Relaxed structures from a DFT study of F at the Σ5 (310)[001] symmetric tilt grain boundary in fcc Ir

They can include metastable forms and reference structures, such as a clean host or a free molecule. Learned potentials proposed many of the starting structures, and made any amorphous part.

A periodic cell (FIr176), relaxed in r2SCAN with the first 24 atoms held:
177
Lattice="7.69 6.0794 0 -7.69 6.0794 0 0 0 27.5599" pbc="T T T"
Ir -0.961 2.527 0.591
Ir 2.884 2.526 0.591
Ir -0.961 8.606 0.591
Ir 2.884 8.606 0.591
Ir -6.729 6.672 1.089
Ir -2.884 6.672 1.089
Ir 0.961 6.672 1.089
Ir 4.806 6.672 1.089
Ir -4.806 4.866 1.811
Ir -0.961 4.866 1.811
Ir 2.884 4.866 1.811
Ir -0.961 10.945 1.811
Ir -0.961 1.826 25.749
Ir -4.806 7.905 25.749
Ir -0.961 7.905 25.749
Ir 2.884 7.905 25.749
Ir -2.884 3.633 26.471
Ir 0.961 3.632 26.471
Ir -2.884 9.712 26.471
Ir 0.961 9.712 26.471
Ir -4.806 5.566 26.968
Ir -0.961 5.566 26.968
Ir 2.884 5.566 26.968
Ir 6.729 5.566 26.968
Ir -2.888 3.01 2.31
Ir 0.958 3.011 2.309
Ir -2.887 9.092 2.307
Ir 0.957 9.092 2.306
Ir -0.967 1.213 2.909
Ir -4.813 7.293 2.906
Ir -0.969 7.295 2.903
Ir 2.877 7.293 2.908
Ir -6.738 5.436 3.535
Ir -2.894 5.438 3.531
Ir 0.952 5.436 3.534
Ir 4.797 5.436 3.536
Ir -0.974 3.618 4.177
Ir 2.871 3.621 4.176
Ir -0.976 9.699 4.178
Ir 2.869 9.699 4.174
Ir 0.949 1.804 4.746
Ir -2.9 7.887 4.742
Ir 0.946 7.886 4.742
Ir 4.792 7.884 4.745
Ir 2.867 6.049 5.346
Ir 6.714 6.049 5.35
Ir -4.823 6.051 5.345
Ir -0.98 6.056 5.331
Ir -2.905 4.231 5.958
Ir 0.942 4.229 5.965
Ir 4.786 4.229 5.967
Ir 0.941 10.31 5.964
Ir -0.981 2.383 6.589
Ir 2.861 2.387 6.591
Ir -0.987 8.465 6.587
Ir 2.856 8.462 6.583
Ir -6.749 6.666 7.164
Ir -2.908 6.669 7.153
Ir 0.926 6.661 7.15
Ir 4.784 6.665 7.16
Ir -4.834 4.823 7.78
Ir -0.99 4.829 7.757
Ir 2.859 4.818 7.788
Ir -0.986 10.899 7.789
Ir -2.921 3.001 8.377
Ir 0.932 3.001 8.405
Ir -2.912 9.082 8.408
Ir 0.928 9.077 8.398
Ir -0.986 1.164 9.006
Ir 2.839 7.242 8.986
Ir -4.834 7.253 9.01
Ir -0.991 7.252 9.005
Ir -6.757 5.432 9.574
Ir -2.907 5.439 9.553
Ir 0.923 5.434 9.558
Ir 4.775 5.426 9.577
Ir -1.02 3.628 10.174
Ir 2.852 3.612 10.231
Ir -0.994 9.69 10.222
Ir 2.847 9.687 10.194
Ir 4.738 7.825 10.804
Ir 0.92 1.748 10.879
Ir 0.931 7.824 10.853
Ir -2.91 7.852 10.863
Ir -4.815 6.049 11.408
Ir -0.991 6.046 11.442
Ir 2.849 6.046 11.427
Ir 6.707 6.019 11.463
Ir -2.963 4.228 11.923
Ir 0.878 4.167 11.903
Ir 0.933 10.24 11.921
Ir 4.772 4.2 11.961
Ir -1.164 2.418 12.472
Ir 2.84 2.386 12.701
Ir -0.976 8.462 12.692
Ir 2.843 8.471 12.678
Ir -6.644 6.393 13.193
Ir -2.903 6.538 13.186
Ir 0.948 6.508 13.191
Ir 4.775 6.552 13.18
F -0.289 2.302 14.306
Ir 1.242 3.954 14.326
Ir -2.897 3.61 14.361
Ir -2.851 9.662 14.379
Ir 0.986 9.659 14.361
Ir -4.752 5.48 14.903
Ir -0.944 5.535 14.908
Ir 6.751 5.48 14.885
Ir 2.998 5.579 14.949
Ir 1.104 1.161 15.599
Ir -2.852 7.334 15.585
Ir 0.989 7.333 15.596
Ir 4.85 7.356 15.594
Ir 2.914 3.098 16.127
Ir -0.933 9.163 16.109
Ir 2.908 9.165 16.112
Ir -0.975 3.19 16.223
Ir -2.869 4.914 16.727
Ir 4.856 4.903 16.713
Ir 0.982 10.953 16.72
Ir 0.993 4.918 16.768
Ir -4.764 6.745 17.343
Ir -0.935 6.749 17.341
Ir 6.767 6.753 17.311
Ir 2.917 6.755 17.354
Ir -2.852 2.481 17.984
Ir 0.988 2.474 17.958
Ir -2.852 8.552 17.985
Ir 0.99 8.558 17.979
Ir -4.785 4.286 18.557
Ir -0.926 4.297 18.574
Ir 2.912 4.285 18.554
Ir -0.937 10.358 18.552
Ir -6.707 6.113 19.147
Ir -2.853 6.112 19.171
Ir 0.988 6.13 19.185
Ir 4.833 6.115 19.15
Ir -0.935 1.841 19.769
Ir -4.782 7.924 19.769
Ir -0.937 7.93 19.776
Ir 2.913 7.934 19.776
Ir -2.861 3.692 20.401
Ir 0.982 3.684 20.398
Ir -2.864 9.767 20.395
Ir 0.984 9.765 20.402
Ir -4.787 5.481 20.969
Ir -0.936 5.486 20.988
Ir 2.908 5.483 20.968
Ir 6.749 5.478 20.964
Ir 0.978 1.238 21.59
Ir -2.865 7.321 21.596
Ir 0.976 7.322 21.603
Ir 4.824 7.319 21.593
Ir -0.944 3.049 22.209
Ir 2.899 3.051 22.207
Ir -0.944 9.133 22.215
Ir 2.901 9.133 22.216
Ir -2.869 4.881 22.816
Ir 0.976 4.881 22.815
Ir 4.819 4.879 22.813
Ir 0.976 10.961 22.814
Ir -4.796 6.691 23.379
Ir -0.952 6.695 23.391
Ir 2.896 6.691 23.381
Ir 6.739 6.688 23.378
Ir -2.875 2.421 24.027
Ir 0.969 2.42 24.026
Ir -2.876 8.502 24.029
Ir 0.97 8.502 24.03
Ir 2.891 4.269 24.65
Ir -4.799 4.27 24.653
Ir -0.954 4.268 24.651
Ir -0.954 10.35 24.652
Ir -6.723 6.064 25.25
Ir 4.812 6.063 25.25
Ir -2.879 6.066 25.252
Ir 0.968 6.062 25.251

A periodic cell (FIr175), relaxed in r2SCAN with the first 24 atoms held:
176
Lattice="7.69 6.0794 0 -7.69 6.0794 0 0 0 27.5599" pbc="T T T"
Ir -0.961 2.527 0.591
Ir 2.884 2.526 0.591
Ir -0.961 8.606 0.591
Ir 2.884 8.606 0.591
Ir -6.729 6.672 1.089
Ir -2.884 6.672 1.089
Ir 0.961 6.672 1.089
Ir 4.806 6.672 1.089
Ir -4.806 4.866 1.811
Ir -0.961 4.866 1.811
Ir 2.884 4.866 1.811
Ir -0.961 10.945 1.811
Ir -0.961 1.826 25.749
Ir -4.806 7.905 25.749
Ir -0.961 7.905 25.749
Ir 2.884 7.905 25.749
Ir -2.884 3.633 26.471
Ir 0.961 3.632 26.471
Ir -2.884 9.712 26.471
Ir 0.961 9.712 26.471
Ir -4.806 5.566 26.968
Ir -0.961 5.566 26.968
Ir 2.884 5.566 26.968
Ir 6.729 5.566 26.968
Ir -2.882 3.013 2.317
Ir 0.961 3.012 2.319
Ir -2.883 9.094 2.315
Ir 0.964 9.094 2.315
Ir -0.966 1.213 2.916
Ir -4.805 7.3 2.914
Ir -0.96 7.301 2.914
Ir 2.883 7.3 2.913
Ir -6.726 5.448 3.539
Ir -2.884 5.448 3.541
Ir 0.958 5.446 3.541
Ir 4.804 5.444 3.539
Ir -0.963 3.632 4.188
Ir 2.878 3.631 4.185
Ir -0.959 9.713 4.187
Ir 2.887 9.716 4.187
Ir 0.965 1.823 4.762
Ir -2.878 7.898 4.757
Ir 0.961 7.899 4.754
Ir 4.797 7.904 4.767
Ir 6.729 6.066 5.347
Ir -4.809 6.069 5.361
Ir -0.96 6.068 5.358
Ir 2.883 6.064 5.358
Ir -2.879 4.248 5.978
Ir 0.956 4.241 5.976
Ir 4.807 4.256 5.966
Ir 0.959 10.328 5.981
Ir -0.962 2.406 6.609
Ir 2.904 2.41 6.624
Ir -0.959 8.498 6.627
Ir 2.883 8.486 6.602
Ir -6.728 6.691 7.177
Ir -2.885 6.681 7.176
Ir 0.968 6.681 7.165
Ir 4.804 6.691 7.177
Ir -4.809 4.848 7.807
Ir -0.964 4.866 7.818
Ir 2.873 4.854 7.798
Ir -0.957 10.955 7.778
Ir -2.886 3.03 8.425
Ir 0.958 3.021 8.426
Ir -2.932 9.126 8.372
Ir 0.995 9.1 8.404
Ir -0.964 1.169 9.032
Ir -0.917 7.216 9.002
Ir -4.808 7.272 9.031
Ir 2.879 7.276 9.024
Ir -6.764 5.434 9.594
Ir 0.97 5.443 9.601
Ir -2.893 5.46 9.598
Ir 4.814 5.464 9.589
F -1.313 9.184 9.96
Ir -0.966 3.639 10.246
Ir 2.917 3.65 10.246
Ir 2.833 9.729 10.252
Ir 0.954 1.776 10.869
Ir 0.961 7.864 10.897
Ir 4.796 7.864 10.864
Ir -2.926 7.847 10.97
Ir 6.714 6.061 11.443
Ir -4.815 6.075 11.461
Ir -0.963 6.098 11.472
Ir 2.888 6.064 11.464
Ir 0.875 10.267 11.912
Ir -2.899 4.211 11.96
Ir 0.959 4.213 11.964
Ir 4.784 4.233 11.974
Ir -0.967 2.391 12.688
Ir 2.846 2.401 12.739
Ir 2.88 8.49 12.704
Ir -0.962 8.432 12.813
Ir -6.754 6.532 13.179
Ir -2.903 6.52 13.212
Ir 0.982 6.537 13.194
Ir 4.811 6.568 13.186
Ir 0.956 9.662 14.346
Ir -2.885 3.558 14.37
Ir 0.956 3.561 14.373
Ir -2.887 9.65 14.368
Ir -4.814 5.488 14.88
Ir -0.968 5.487 14.882
Ir 2.882 5.494 14.881
Ir 6.719 5.495 14.871
Ir 0.954 1.216 15.579
Ir -2.893 7.303 15.589
Ir 0.96 7.309 15.578
Ir 4.801 7.298 15.586
Ir -0.966 3.07 16.093
Ir 2.88 3.069 16.09
Ir -0.964 9.148 16.079
Ir 2.874 9.152 16.084
Ir -2.89 4.863 16.697
Ir 0.955 4.866 16.694
Ir 4.801 4.864 16.699
Ir 0.954 10.944 16.696
Ir -4.811 6.716 17.318
Ir -0.963 6.72 17.315
Ir 2.878 6.716 17.317
Ir 6.725 6.713 17.316
Ir -2.888 2.448 17.964
Ir 0.958 2.448 17.962
Ir -2.884 8.53 17.964
Ir 0.959 8.529 17.963
Ir -4.81 4.259 18.533
Ir -0.965 4.26 18.533
Ir 2.88 4.258 18.535
Ir -0.965 10.336 18.534
Ir -6.734 6.09 19.137
Ir -2.887 6.091 19.137
Ir 0.957 6.091 19.138
Ir 4.802 6.09 19.136
Ir -0.964 1.825 19.754
Ir -4.808 7.905 19.755
Ir -0.963 7.904 19.756
Ir 2.881 7.905 19.755
Ir -2.887 3.666 20.382
Ir 0.958 3.665 20.382
Ir -2.886 9.746 20.384
Ir 0.959 9.746 20.383
Ir -4.808 5.461 20.953
Ir -0.963 5.461 20.953
Ir 2.882 5.461 20.954
Ir 6.727 5.461 20.954
Ir 0.959 1.223 21.58
Ir -2.886 7.302 21.581
Ir 0.959 7.302 21.581
Ir 4.803 7.302 21.58
Ir -0.962 3.037 22.2
Ir 2.883 3.037 22.2
Ir -0.962 9.117 22.2
Ir 2.883 9.116 22.2
Ir -2.885 4.867 22.803
Ir 0.96 4.867 22.803
Ir 4.805 4.867 22.804
Ir 0.96 10.947 22.803
Ir -4.809 6.68 23.371
Ir -0.964 6.679 23.371
Ir 2.881 6.68 23.372
Ir 6.726 6.679 23.371
Ir -2.884 2.411 24.02
Ir 0.96 2.412 24.02
Ir -2.885 8.491 24.02
Ir 0.961 8.491 24.02
Ir -4.806 4.263 24.645
Ir -0.961 4.263 24.644
Ir 2.884 4.263 24.645
Ir -0.96 10.343 24.645
Ir -6.728 6.058 25.244
Ir -2.883 6.057 25.244
Ir 0.962 6.057 25.244
Ir 4.807 6.058 25.244

A slab (FIr176), relaxed in r2SCAN with the first 24 atoms held:
177
Lattice="7.69 6.0794 0 -7.69 6.0794 0 0 0 39.18" pbc="T T F"
Ir -0.961 1.838 17.777
Ir -4.806 7.916 17.777
Ir -0.96 7.917 17.777
Ir 2.884 7.917 17.777
Ir -2.883 3.642 18.5
Ir 0.962 3.641 18.5
Ir -2.883 9.721 18.5
Ir 0.962 9.721 18.5
Ir -4.806 5.579 18.999
Ir -0.961 5.579 18.999
Ir 2.884 5.579 18.999
Ir 6.73 5.579 18.999
Ir -0.961 2.539 20.18
Ir 2.884 2.539 20.18
Ir -0.96 8.618 20.18
Ir 2.884 8.618 20.18
Ir -6.728 6.681 20.678
Ir -2.883 6.681 20.678
Ir 0.962 6.681 20.678
Ir 4.807 6.681 20.678
Ir -4.806 4.878 21.401
Ir -0.961 4.878 21.401
Ir 2.884 4.877 21.401
Ir -0.96 10.957 21.401
Ir -2.888 3.672 6.489
Ir 0.957 3.672 6.49
Ir -2.888 9.751 6.489
Ir 0.957 9.751 6.489
Ir -4.81 5.445 7.029
Ir -0.965 5.445 7.029
Ir 2.88 5.445 7.029
Ir 6.725 5.445 7.029
Ir 0.959 1.213 7.559
Ir -2.886 7.293 7.559
Ir 0.959 7.293 7.559
Ir 4.804 7.293 7.559
Ir -0.965 3.026 8.088
Ir 2.88 3.026 8.088
Ir -0.965 9.105 8.088
Ir 2.88 9.105 8.088
Ir -2.885 4.899 8.759
Ir 0.96 4.899 8.759
Ir 4.805 4.899 8.759
Ir 0.96 10.979 8.759
Ir -4.807 6.736 9.355
Ir -0.962 6.736 9.355
Ir 2.883 6.736 9.355
Ir 6.728 6.736 9.355
Ir -2.885 2.439 9.961
Ir 0.96 2.439 9.961
Ir -2.885 8.519 9.961
Ir 0.96 8.519 9.961
Ir -4.807 4.262 10.563
Ir -0.962 4.262 10.563
Ir 2.883 4.262 10.563
Ir -0.962 10.341 10.563
Ir -6.73 6.092 11.166
Ir -2.885 6.092 11.166
Ir 0.96 6.092 11.166
Ir 4.805 6.092 11.166
Ir -0.963 1.833 11.796
Ir -4.808 7.912 11.796
Ir -0.963 7.912 11.796
Ir 2.882 7.912 11.796
Ir -2.885 3.655 12.393
Ir 0.96 3.655 12.393
Ir -2.885 9.735 12.393
Ir 0.96 9.735 12.393
Ir -4.806 5.466 12.983
Ir -0.961 5.466 12.983
Ir 2.884 5.466 12.983
Ir 6.729 5.466 12.983
Ir 0.96 1.23 13.616
Ir -2.885 7.309 13.616
Ir 0.96 7.309 13.616
Ir 4.805 7.309 13.616
Ir -0.962 3.044 14.23
Ir 2.883 3.044 14.23
Ir -0.962 9.123 14.23
Ir 2.883 9.123 14.23
Ir -2.885 4.872 14.826
Ir 0.96 4.872 14.826
Ir 4.805 4.872 14.826
Ir 0.96 10.951 14.826
Ir -4.806 6.685 15.398
Ir -0.961 6.685 15.398
Ir 2.884 6.685 15.398
Ir 6.729 6.685 15.398
Ir -2.884 2.422 16.051
Ir 0.961 2.422 16.051
Ir -2.884 8.502 16.051
Ir 0.961 8.502 16.051
Ir -4.806 4.273 16.672
Ir -0.961 4.273 16.672
Ir 2.884 4.273 16.672
Ir -0.961 10.353 16.672
Ir -6.729 6.066 17.274
Ir -2.884 6.066 17.275
Ir 0.961 6.066 17.274
Ir 4.806 6.066 17.275
Ir -2.884 3.026 21.904
Ir 0.961 3.025 21.905
Ir -2.883 9.106 21.903
Ir 0.961 9.105 21.905
Ir -0.961 1.233 22.506
Ir -4.803 7.312 22.506
Ir -0.963 7.312 22.506
Ir 2.885 7.312 22.506
Ir -6.729 5.462 23.127
Ir -2.884 5.458 23.135
Ir 0.961 5.462 23.127
Ir 4.806 5.462 23.126
Ir -0.962 3.646 23.78
Ir 2.884 3.646 23.78
Ir -0.961 9.725 23.78
Ir 2.884 9.726 23.78
Ir 4.805 7.911 24.35
Ir 0.962 1.832 24.351
Ir -2.885 7.912 24.353
Ir 0.959 7.912 24.351
Ir -4.809 6.085 24.948
Ir -0.96 6.085 24.948
Ir 2.883 6.084 24.948
Ir 6.728 6.084 24.949
Ir -2.885 4.269 25.566
Ir 0.961 4.27 25.562
Ir 4.805 4.27 25.562
Ir 0.96 10.35 25.562
Ir -0.958 2.425 26.194
Ir 2.883 2.426 26.195
Ir -0.961 8.506 26.195
Ir 2.88 8.505 26.194
Ir -6.733 6.696 26.787
Ir -2.885 6.694 26.785
Ir 0.963 6.696 26.787
Ir 4.805 6.696 26.783
Ir -4.814 4.874 27.386
Ir -0.957 4.874 27.386
Ir 2.883 4.871 27.383
Ir -0.964 10.951 27.383
Ir -2.885 3.064 27.978
Ir 0.958 3.053 28.013
Ir -2.885 9.13 28.011
Ir 0.961 9.132 28.013
Ir -0.97 1.225 28.615
Ir -4.81 7.299 28.616
Ir -0.96 7.299 28.616
Ir 2.89 7.304 28.614
Ir -6.741 5.477 29.227
Ir -2.885 5.481 29.215
Ir 0.972 5.477 29.228
Ir 4.805 5.477 29.219
Ir -0.972 3.688 29.821
Ir 2.879 3.691 29.823
Ir -0.959 9.771 29.823
Ir 2.892 9.768 29.82
Ir 0.959 1.852 30.416
Ir -2.885 7.94 30.42
Ir 0.96 7.931 30.416
Ir 4.804 7.925 30.442
Ir -4.806 6.058 31.087
Ir -0.967 6.058 31.088
Ir 2.912 6.075 31.098
Ir 6.694 6.074 31.099
Ir 0.955 4.245 31.622
Ir 4.803 4.225 31.599
Ir -2.886 4.254 31.616
Ir 0.962 10.325 31.622
Ir -0.962 2.407 32.149
Ir 2.873 2.397 32.147
Ir -0.958 8.476 32.147
Ir 2.879 8.486 32.149
Ir -6.732 6.7 32.681
Ir -2.888 6.708 32.69
Ir 0.957 6.7 32.681
Ir 4.803 6.727 32.787
F 4.798 6.331 34.636

A slab (FIr175), relaxed in r2SCAN with the first 24 atoms held:
176
Lattice="7.69 6.0794 0 -7.69 6.0794 0 0 0 39.18" pbc="T T F"
Ir -0.961 1.838 17.777
Ir -4.806 7.916 17.777
Ir -0.96 7.917 17.777
Ir 2.884 7.917 17.777
Ir -2.883 3.642 18.5
Ir 0.962 3.641 18.5
Ir -2.883 9.721 18.5
Ir 0.962 9.721 18.5
Ir -4.806 5.579 18.999
Ir -0.961 5.579 18.999
Ir 2.884 5.579 18.999
Ir 6.73 5.579 18.999
Ir -0.961 2.539 20.18
Ir 2.884 2.539 20.18
Ir -0.96 8.618 20.18
Ir 2.884 8.618 20.18
Ir -6.728 6.681 20.678
Ir -2.883 6.681 20.678
Ir 0.962 6.681 20.678
Ir 4.807 6.681 20.678
Ir -4.806 4.878 21.401
Ir -0.961 4.878 21.401
Ir 2.884 4.877 21.401
Ir -0.96 10.957 21.401
Ir -2.888 3.673 6.49
Ir 0.957 3.673 6.49
Ir -2.888 9.752 6.49
Ir 0.957 9.752 6.49
Ir -4.81 5.446 7.03
Ir -0.965 5.446 7.03
Ir 2.88 5.446 7.029
Ir 6.725 5.446 7.03
Ir 0.959 1.214 7.559
Ir -2.886 7.294 7.559
Ir 0.959 7.294 7.559
Ir 4.804 7.294 7.559
Ir -0.965 3.027 8.088
Ir 2.88 3.027 8.088
Ir -0.965 9.106 8.088
Ir 2.88 9.106 8.088
Ir -2.885 4.9 8.759
Ir 0.96 4.9 8.76
Ir 4.805 4.9 8.76
Ir 0.96 10.979 8.76
Ir -4.807 6.737 9.355
Ir -0.962 6.737 9.355
Ir 2.883 6.737 9.355
Ir 6.728 6.737 9.355
Ir -2.885 2.44 9.961
Ir 0.96 2.44 9.961
Ir -2.885 8.52 9.961
Ir 0.96 8.52 9.961
Ir -4.807 4.263 10.563
Ir -0.962 4.263 10.563
Ir 2.883 4.263 10.563
Ir -0.962 10.342 10.563
Ir -6.73 6.093 11.166
Ir -2.885 6.093 11.167
Ir 0.96 6.093 11.166
Ir 4.805 6.093 11.166
Ir -0.963 1.834 11.796
Ir -4.808 7.913 11.796
Ir -0.963 7.913 11.796
Ir 2.882 7.913 11.796
Ir -2.885 3.656 12.393
Ir 0.96 3.656 12.393
Ir -2.885 9.735 12.394
Ir 0.96 9.735 12.393
Ir -4.806 5.466 12.983
Ir -0.961 5.466 12.983
Ir 2.884 5.466 12.984
Ir 6.728 5.466 12.984
Ir 0.96 1.23 13.616
Ir -2.885 7.309 13.616
Ir 0.96 7.309 13.616
Ir 4.805 7.309 13.616
Ir -0.962 3.044 14.23
Ir 2.883 3.045 14.23
Ir -0.962 9.124 14.23
Ir 2.883 9.124 14.23
Ir -2.885 4.872 14.827
Ir 0.96 4.872 14.827
Ir 4.805 4.872 14.827
Ir 0.96 10.952 14.826
Ir -4.806 6.686 15.397
Ir -0.961 6.686 15.398
Ir 2.884 6.686 15.398
Ir 6.729 6.686 15.398
Ir -2.884 2.422 16.051
Ir 0.961 2.422 16.051
Ir -2.884 8.502 16.051
Ir 0.961 8.502 16.051
Ir -4.805 4.273 16.672
Ir -0.96 4.273 16.672
Ir 2.885 4.273 16.673
Ir -0.961 10.353 16.672
Ir -6.728 6.066 17.274
Ir -2.883 6.066 17.275
Ir 0.961 6.066 17.275
Ir 4.807 6.066 17.275
Ir -2.884 3.025 21.902
Ir 0.962 3.026 21.905
Ir -2.883 9.106 21.908
Ir 0.961 9.105 21.904
Ir -0.962 1.233 22.506
Ir -4.805 7.312 22.504
Ir -0.962 7.314 22.504
Ir 2.886 7.31 22.509
Ir -6.73 5.463 23.127
Ir -2.884 5.461 23.126
Ir 0.96 5.461 23.126
Ir 4.807 5.457 23.136
Ir -0.961 3.646 23.78
Ir 2.883 3.645 23.78
Ir -0.96 9.725 23.781
Ir 2.884 9.724 23.779
Ir 0.962 1.83 24.351
Ir -2.884 7.912 24.352
Ir 0.957 7.912 24.351
Ir 4.807 7.911 24.354
Ir -4.806 6.084 24.946
Ir -0.962 6.083 24.947
Ir 2.882 6.084 24.941
Ir 6.728 6.082 24.948
Ir -2.885 4.268 25.559
Ir 0.962 4.266 25.563
Ir 4.804 4.261 25.586
Ir 0.961 10.346 25.559
Ir -0.957 2.424 26.195
Ir 2.884 2.424 26.2
Ir -0.964 8.505 26.199
Ir 2.883 8.501 26.189
Ir -6.726 6.694 26.779
Ir -2.885 6.695 26.783
Ir 0.955 6.696 26.782
Ir 4.808 6.692 26.784
Ir -4.805 4.87 27.377
Ir -0.963 4.872 27.381
Ir 2.866 4.875 27.381
Ir -0.952 10.953 27.403
Ir 0.969 3.048 28.015
Ir -2.884 3.051 28.002
Ir -2.888 9.13 28.012
Ir 0.956 9.129 28.006
Ir -0.956 1.214 28.619
Ir -4.798 7.297 28.619
Ir -0.971 7.299 28.628
Ir 2.878 7.298 28.609
Ir -6.722 5.479 29.208
Ir -2.882 5.491 29.236
Ir 0.962 5.48 29.204
Ir 4.791 5.474 29.209
Ir -0.961 3.695 29.807
Ir -0.962 9.771 29.824
Ir 2.889 9.775 29.81
Ir 2.884 3.658 29.875
Ir 0.956 1.857 30.404
Ir 0.97 7.948 30.407
Ir 4.8 7.912 30.4
Ir -2.888 7.905 30.48
Ir -4.771 6.07 31.049
Ir -0.999 6.077 31.088
Ir 2.886 6.059 31.081
Ir 6.746 6.055 31.124
Ir -2.879 4.209 31.552
Ir 4.819 4.233 31.62
Ir 0.922 4.267 31.615
Ir 0.994 10.343 31.614
Ir -0.97 2.401 32.128
Ir -0.93 8.491 32.123
Ir 2.884 8.479 32.135
Ir 2.879 2.452 32.165
Ir -6.723 6.685 32.686
Ir 0.932 6.706 32.66
Ir 4.8 6.705 32.687
F -5.321 7.613 33.994

A slab (FIr175), relaxed in r2SCAN with the first 24 atoms held:
176
Lattice="7.69 6.0794 0 -7.69 6.0794 0 0 0 39.18" pbc="T T F"
Ir -0.961 1.838 17.777
Ir -4.806 7.916 17.777
Ir -0.96 7.917 17.777
Ir 2.884 7.917 17.777
Ir -2.883 3.642 18.5
Ir 0.962 3.641 18.5
Ir -2.883 9.721 18.5
Ir 0.962 9.721 18.5
Ir -4.806 5.579 18.999
Ir -0.961 5.579 18.999
Ir 2.884 5.579 18.999
Ir 6.73 5.579 18.999
Ir -0.961 2.539 20.18
Ir 2.884 2.539 20.18
Ir -0.96 8.618 20.18
Ir 2.884 8.618 20.18
Ir -6.728 6.681 20.678
Ir -2.883 6.681 20.678
Ir 0.962 6.681 20.678
Ir 4.807 6.681 20.678
Ir -4.806 4.878 21.401
Ir -0.961 4.878 21.401
Ir 2.884 4.877 21.401
Ir -0.96 10.957 21.401
F -0.963 9.492 5.216
Ir -2.888 3.659 6.496
Ir 0.958 3.659 6.494
Ir -2.778 9.727 6.456
Ir 0.849 9.728 6.453
Ir -4.826 5.439 7.028
Ir -0.965 5.439 7.035
Ir 2.898 5.439 7.028
Ir 6.725 5.517 7.076
Ir 0.973 1.223 7.563
Ir -2.881 7.269 7.574
Ir 0.953 7.268 7.575
Ir 4.79 7.303 7.562
Ir 2.938 3.028 8.028
Ir 2.822 9.106 8.027
Ir -0.964 3.026 8.098
Ir -0.963 9.117 8.192
Ir -2.895 4.885 8.758
Ir 0.97 4.885 8.756
Ir 4.798 4.893 8.766
Ir 0.965 10.973 8.765
Ir -4.809 6.736 9.355
Ir -0.962 6.715 9.369
Ir 2.885 6.737 9.355
Ir 6.728 6.731 9.36
Ir -2.887 2.441 9.967
Ir 0.964 2.441 9.967
Ir -2.881 8.512 9.965
Ir 0.956 8.512 9.966
Ir -4.808 4.251 10.559
Ir -0.962 4.26 10.562
Ir 2.884 4.252 10.56
Ir -0.963 10.347 10.588
Ir -6.729 6.09 11.171
Ir -2.89 6.088 11.17
Ir 0.965 6.087 11.171
Ir 4.804 6.091 11.171
Ir -0.962 1.829 11.793
Ir -4.81 7.909 11.797
Ir -0.963 7.905 11.805
Ir 2.885 7.908 11.796
Ir -2.885 3.653 12.393
Ir 0.959 3.654 12.394
Ir -2.886 9.73 12.4
Ir 0.961 9.73 12.4
Ir -4.807 5.462 12.981
Ir -0.961 5.461 12.986
Ir 2.884 5.462 12.982
Ir 6.729 5.46 12.99
Ir 0.953 1.227 13.615
Ir -2.886 7.306 13.619
Ir 0.961 7.306 13.619
Ir 4.813 7.306 13.616
Ir -0.962 3.047 14.24
Ir 2.882 3.041 14.23
Ir -0.962 9.12 14.235
Ir 2.885 9.12 14.229
Ir -2.886 4.871 14.828
Ir 0.961 4.87 14.828
Ir 4.806 4.869 14.829
Ir 0.96 10.948 14.829
Ir -4.809 6.683 15.396
Ir -0.961 6.683 15.4
Ir 2.887 6.683 15.397
Ir 6.729 6.685 15.402
Ir -2.884 2.421 16.051
Ir 0.961 2.42 16.051
Ir -2.886 8.499 16.052
Ir 0.963 8.5 16.052
Ir -4.805 4.273 16.672
Ir -0.96 4.274 16.676
Ir 2.884 4.272 16.672
Ir -0.961 10.35 16.675
Ir -6.729 6.065 17.275
Ir -2.884 6.066 17.276
Ir 0.963 6.065 17.276
Ir 4.806 6.065 17.275
Ir -2.883 3.025 21.902
Ir 0.961 3.026 21.903
Ir -2.883 9.107 21.902
Ir 0.961 9.107 21.902
Ir -0.96 1.23 22.512
Ir -4.806 7.315 22.505
Ir -0.96 7.314 22.504
Ir 2.885 7.314 22.505
Ir -6.726 5.461 23.127
Ir -2.883 5.464 23.124
Ir 0.96 5.463 23.124
Ir 4.803 5.46 23.128
Ir -0.962 3.644 23.778
Ir 2.884 3.645 23.779
Ir -0.962 9.728 23.78
Ir 2.883 9.725 23.779
Ir 0.961 1.831 24.348
Ir -2.883 7.913 24.35
Ir 4.804 7.91 24.348
Ir 0.959 7.913 24.35
Ir -4.803 6.083 24.942
Ir -0.962 6.084 24.946
Ir 2.879 6.083 24.943
Ir 6.728 6.081 24.963
Ir -2.883 4.269 25.557
Ir 0.959 4.27 25.557
Ir 4.804 4.269 25.562
Ir 0.962 10.349 25.561
Ir -0.961 2.425 26.183
Ir 2.888 2.427 26.188
Ir -0.962 8.502 26.2
Ir 2.879 8.507 26.189
Ir -6.717 6.699 26.794
Ir -2.88 6.696 26.783
Ir 0.956 6.696 26.784
Ir 4.792 6.699 26.794
Ir -4.805 4.87 27.376
Ir -0.963 4.873 27.378
Ir 2.88 4.869 27.376
Ir -0.961 10.947 27.375
Ir -2.887 3.058 28.002
Ir 0.962 3.057 28.001
Ir -2.877 9.129 28.014
Ir 0.952 9.127 28.015
Ir -0.963 1.224 28.604
Ir -4.803 7.304 28.599
Ir -0.963 7.307 28.646
Ir 2.879 7.304 28.598
Ir -6.728 5.473 29.201
Ir -2.877 5.486 29.216
Ir 0.954 5.486 29.216
Ir 4.803 5.473 29.203
Ir -0.962 3.691 29.811
Ir 2.877 3.688 29.8
Ir 2.888 9.768 29.8
Ir -0.963 9.743 29.863
Ir 0.944 1.848 30.39
Ir 4.821 7.928 30.388
Ir -2.849 7.944 30.466
Ir 0.922 7.945 30.466
Ir 6.725 6.024 31.096
Ir -4.817 6.067 31.066
Ir -0.962 6.085 31.091
Ir 2.887 6.069 31.065
Ir -2.879 4.23 31.611
Ir 0.952 4.229 31.61
Ir 4.746 4.278 31.574
Ir 1.016 10.359 31.573
Ir -0.965 2.393 32.13
Ir 2.885 2.398 32.119
Ir 2.878 8.479 32.118
Ir -2.93 6.638 32.644
Ir 1.005 6.639 32.646
Ir -6.721 6.727 32.679
Ir 4.791 6.728 32.678
